Relaxed surfaces of AsAg14 (C2/m)

Miller indices refer to the conventional cell with roughly a = 5.0 Å, b = 8.7 Å, c = 23.8 Å, beta = 89.0°. A slab's termination, or an adsorbate's site, needn't be the most stable one. Unless it was free, the lattice is the bulk crystal's, which may come from another functional.

A (001) slab with Cl added as an adsorbate (84 Ag, 6 As and 1 Cl atoms), relaxed in r2SCAN with the first 45 atoms held:
91
Lattice="0.0044 8.7061 0 -7.5397 4.353 0 0 0 35.9384" pbc="T T F"
Ag -2.769 1.837 5.989
Ag -5.232 3.317 5.989
Ag -0.204 3.317 5.989
Ag -5.281 6.19 5.989
Ag -0.253 6.19 5.989
Ag -2.716 7.67 5.989
As -0.338 0.587 6.083
As -2.85 4.94 6.083
As -5.362 9.293 6.083
Ag -1.957 3.392 8.378
Ag -4.454 4.829 8.423
Ag -6.98 6.273 8.423
Ag -1.952 6.273 8.423
Ag -4.469 7.745 8.378
Ag -6.966 9.182 8.423
Ag -1.938 9.182 8.423
Ag -4.464 10.626 8.423
Ag -6.981 12.099 8.378
Ag -0.277 0.481 10.798
Ag -2.792 1.941 10.754
Ag -5.312 3.388 10.754
Ag -0.284 3.388 10.754
Ag -2.789 4.834 10.798
Ag -5.303 6.294 10.754
Ag -0.276 6.294 10.754
Ag -2.795 7.741 10.754
Ag -5.301 9.187 10.798
Ag -4.472 4.84 13.144
Ag -6.981 6.294 13.144
Ag -1.953 6.294 13.144
Ag -6.984 9.193 13.144
Ag -1.956 9.193 13.144
Ag -4.464 10.647 13.144
Ag -1.953 3.384 13.158
Ag -4.464 7.737 13.158
Ag -6.976 12.09 13.158
Ag -0.288 0.499 15.537
Ag -2.802 1.943 15.523
Ag -5.308 3.398 15.523
Ag -0.28 3.398 15.523
Ag -2.8 4.852 15.537
Ag -5.314 6.296 15.523
Ag -0.286 6.296 15.523
Ag -2.792 7.751 15.523
Ag -5.311 9.205 15.537
Ag -1.967 3.41 17.905
Ag -4.487 4.864 17.923
Ag -6.99 6.317 17.924
Ag -1.967 6.317 17.925
Ag -4.481 7.76 17.908
Ag -6.998 9.214 17.924
Ag -1.968 9.216 17.926
Ag -4.477 10.673 17.925
Ag -6.99 12.118 17.907
Ag -0.301 0.536 20.3
Ag -2.82 1.983 20.3
Ag -5.331 3.44 20.307
Ag -0.304 3.425 20.306
Ag -2.822 4.881 20.298
Ag -5.332 6.329 20.318
Ag -0.304 6.334 20.296
Ag -2.816 7.788 20.299
Ag -5.331 9.238 20.29
Ag -1.989 3.447 22.679
Ag -4.504 4.904 22.737
Ag -7.001 6.343 22.739
Ag -1.999 6.342 22.686
Ag -4.504 7.799 22.664
Ag -7.022 9.239 22.686
Ag -1.968 9.262 22.692
Ag -4.505 10.713 22.692
Ag -7.012 12.152 22.67
Ag -2.856 2.025 25.034
Ag -0.333 6.356 24.993
Ag -2.832 7.84 24.997
Ag -5.367 9.269 25.017
Ag -0.298 0.564 25.106
Ag -0.334 3.414 25.066
Ag -5.365 3.501 25.083
Ag -2.843 4.899 25.088
Ag -5.319 6.39 25.156
As -1.949 3.452 27.347
As -4.383 8.011 27.283
As -7.092 12.008 27.275
Ag -2.043 6.516 27.442
Ag -7.165 9.28 27.453
Ag -2.051 9.403 27.477
Ag -4.649 10.695 27.472
Ag -4.362 4.828 27.611
Ag -7.069 6.414 27.628
Cl -5.689 5.65 29.607

A (001) slab with CH3 added as an adsorbate (84 Ag, 6 As, 1 C and 3 H atoms), relaxed in r2SCAN with the first 45 atoms held:
94
Lattice="0.0044 8.7061 0 -7.5397 4.353 0 0 0 35.9384" pbc="T T F"
Ag -2.769 1.837 5.989
Ag -5.232 3.317 5.989
Ag -0.204 3.317 5.989
Ag -5.281 6.19 5.989
Ag -0.253 6.19 5.989
Ag -2.716 7.67 5.989
As -0.338 0.587 6.083
As -2.85 4.94 6.083
As -5.362 9.293 6.083
Ag -1.957 3.392 8.378
Ag -4.454 4.829 8.423
Ag -6.98 6.273 8.423
Ag -1.952 6.273 8.423
Ag -4.469 7.745 8.378
Ag -6.966 9.182 8.423
Ag -1.938 9.182 8.423
Ag -4.464 10.626 8.423
Ag -6.981 12.099 8.378
Ag -0.277 0.481 10.798
Ag -2.792 1.941 10.754
Ag -5.312 3.388 10.754
Ag -0.284 3.388 10.754
Ag -2.789 4.834 10.798
Ag -5.303 6.294 10.754
Ag -0.276 6.294 10.754
Ag -2.795 7.741 10.754
Ag -5.301 9.187 10.798
Ag -4.472 4.84 13.144
Ag -6.981 6.294 13.144
Ag -1.953 6.294 13.144
Ag -6.984 9.193 13.144
Ag -1.956 9.193 13.144
Ag -4.464 10.647 13.144
Ag -1.953 3.384 13.158
Ag -4.464 7.737 13.158
Ag -6.976 12.09 13.158
Ag -0.288 0.499 15.537
Ag -2.802 1.943 15.523
Ag -5.308 3.398 15.523
Ag -0.28 3.398 15.523
Ag -2.8 4.852 15.537
Ag -5.314 6.296 15.523
Ag -0.286 6.296 15.523
Ag -2.792 7.751 15.523
Ag -5.311 9.205 15.537
Ag -1.957 3.396 17.908
Ag -4.478 4.852 17.923
Ag -6.98 6.307 17.922
Ag -1.958 6.307 17.921
Ag -4.47 7.749 17.916
Ag -6.985 9.203 17.923
Ag -1.963 9.202 17.922
Ag -4.469 10.653 17.922
Ag -6.981 12.102 17.907
Ag -0.284 0.505 20.289
Ag -2.802 1.954 20.296
Ag -5.315 3.404 20.295
Ag -0.283 3.404 20.298
Ag -2.799 4.861 20.29
Ag -5.312 6.304 20.311
Ag -0.287 6.31 20.297
Ag -2.794 7.76 20.31
Ag -5.314 9.211 20.306
Ag -1.959 3.407 22.675
Ag -4.468 4.836 22.694
Ag -6.992 6.315 22.699
Ag -1.961 6.304 22.701
Ag -4.472 7.76 22.661
Ag -7.01 9.221 22.697
Ag -1.94 9.23 22.692
Ag -4.467 10.664 22.694
Ag -6.985 12.111 22.675
Ag -5.268 6.303 25.012
Ag -2.81 7.81 25.009
Ag -5.344 9.191 25.008
Ag -0.246 0.528 25.064
Ag -2.809 1.965 25.056
Ag -5.329 3.364 25.065
Ag -0.281 3.403 25.068
Ag -2.795 4.874 25.06
Ag -0.321 6.344 25.089
As -1.988 3.438 27.36
As -7.008 12.156 27.387
Ag -4.469 4.634 27.476
Ag -6.728 6.405 27.478
Ag -2.242 6.471 27.469
Ag -7.117 9.283 27.471
Ag -1.787 9.327 27.473
Ag -4.458 10.394 27.474
As -4.522 7.802 28.212
C -4.501 7.765 30.213
H -4.434 6.733 30.547
H -5.414 8.215 30.593
H -3.64 8.324 30.571

A (001) slab (84 Ag and 6 As atoms), relaxed in r2SCAN with the first 45 atoms held:
90
Lattice="0.0044 8.7061 0 -7.5397 4.353 0 0 0 35.9384" pbc="T T F"
Ag -2.769 1.837 5.989
Ag -5.232 3.317 5.989
Ag -0.204 3.317 5.989
Ag -5.281 6.19 5.989
Ag -0.253 6.19 5.989
Ag -2.716 7.67 5.989
As -0.338 0.587 6.083
As -2.85 4.94 6.083
As -5.362 9.293 6.083
Ag -1.957 3.392 8.378
Ag -4.454 4.829 8.423
Ag -6.98 6.273 8.423
Ag -1.952 6.273 8.423
Ag -4.469 7.745 8.378
Ag -6.966 9.182 8.423
Ag -1.938 9.182 8.423
Ag -4.464 10.626 8.423
Ag -6.981 12.099 8.378
Ag -0.277 0.481 10.798
Ag -2.792 1.941 10.754
Ag -5.312 3.388 10.754
Ag -0.284 3.388 10.754
Ag -2.789 4.834 10.798
Ag -5.303 6.294 10.754
Ag -0.276 6.294 10.754
Ag -2.795 7.741 10.754
Ag -5.301 9.187 10.798
Ag -4.472 4.84 13.144
Ag -6.981 6.294 13.144
Ag -1.953 6.294 13.144
Ag -6.984 9.193 13.144
Ag -1.956 9.193 13.144
Ag -4.464 10.647 13.144
Ag -1.953 3.384 13.158
Ag -4.464 7.737 13.158
Ag -6.976 12.09 13.158
Ag -0.288 0.499 15.537
Ag -2.802 1.943 15.523
Ag -5.308 3.398 15.523
Ag -0.28 3.398 15.523
Ag -2.8 4.852 15.537
Ag -5.314 6.296 15.523
Ag -0.286 6.296 15.523
Ag -2.792 7.751 15.523
Ag -5.311 9.205 15.537
Ag -1.963 3.402 17.909
Ag -4.481 4.856 17.925
Ag -6.99 6.31 17.925
Ag -1.962 6.31 17.925
Ag -4.475 7.756 17.909
Ag -6.993 9.209 17.925
Ag -1.965 9.209 17.925
Ag -4.474 10.663 17.925
Ag -6.987 12.109 17.909
Ag -0.3 0.52 20.299
Ag -2.814 1.966 20.304
Ag -5.322 3.42 20.303
Ag -0.294 3.42 20.304
Ag -2.812 4.873 20.299
Ag -5.325 6.319 20.303
Ag -0.298 6.319 20.304
Ag -2.806 7.773 20.303
Ag -5.324 9.227 20.299
Ag -1.977 3.425 22.666
Ag -4.491 4.88 22.71
Ag -7.006 6.33 22.71
Ag -1.978 6.331 22.71
Ag -4.488 7.778 22.666
Ag -7.003 9.233 22.71
Ag -1.975 9.233 22.71
Ag -4.49 10.683 22.71
Ag -7 12.131 22.666
Ag -0.309 0.534 25.052
Ag -2.818 1.999 25.055
Ag -5.349 3.439 25.056
Ag -0.321 3.437 25.056
Ag -2.818 4.887 25.052
Ag -5.328 6.35 25.054
Ag -0.301 6.351 25.056
Ag -2.832 7.793 25.055
Ag -5.333 9.239 25.051
As -2.01 3.48 27.379
As -4.521 7.832 27.377
As -7.033 12.186 27.379
Ag -4.489 4.886 27.477
Ag -7.002 6.335 27.477
Ag -1.981 6.347 27.477
Ag -7.014 9.237 27.476
Ag -1.981 9.25 27.476
Ag -4.501 10.69 27.476
